Relaxed crystal structures

MnPdTe4 (C2/m), relaxed in r2SCAN:
{"group": "C2/m", "cell": {"a": 13.337, "b": 4.007, "c": 7.001, "beta": 122.88}, "sites": [["Mn", "2a", 0, 0, 0], ["Pd", "2d", 0, 0.5, 0.5], ["Te", "4i", 0.1263, 0, 0.4636], ["Te", "4i", 0.3723, 0, 0.0376]]}

Mn2Fe3Al4 (C2/m), relaxed in r2SCAN:
{"group": "C2/m", "cell": {"a": 25.615, "b": 2.919, "c": 3.118, "beta": 96.3}, "sites": [["Mn", "4i", 0.2221, 0, 0.208], ["Fe", "2a", 0, 0, 0], ["Fe", "4i", 0.1124, 0, 0.0983], ["Al", "4i", 0.3359, 0, 0.3534], ["Al", "4i", 0.4436, 0, 0.4521]]}
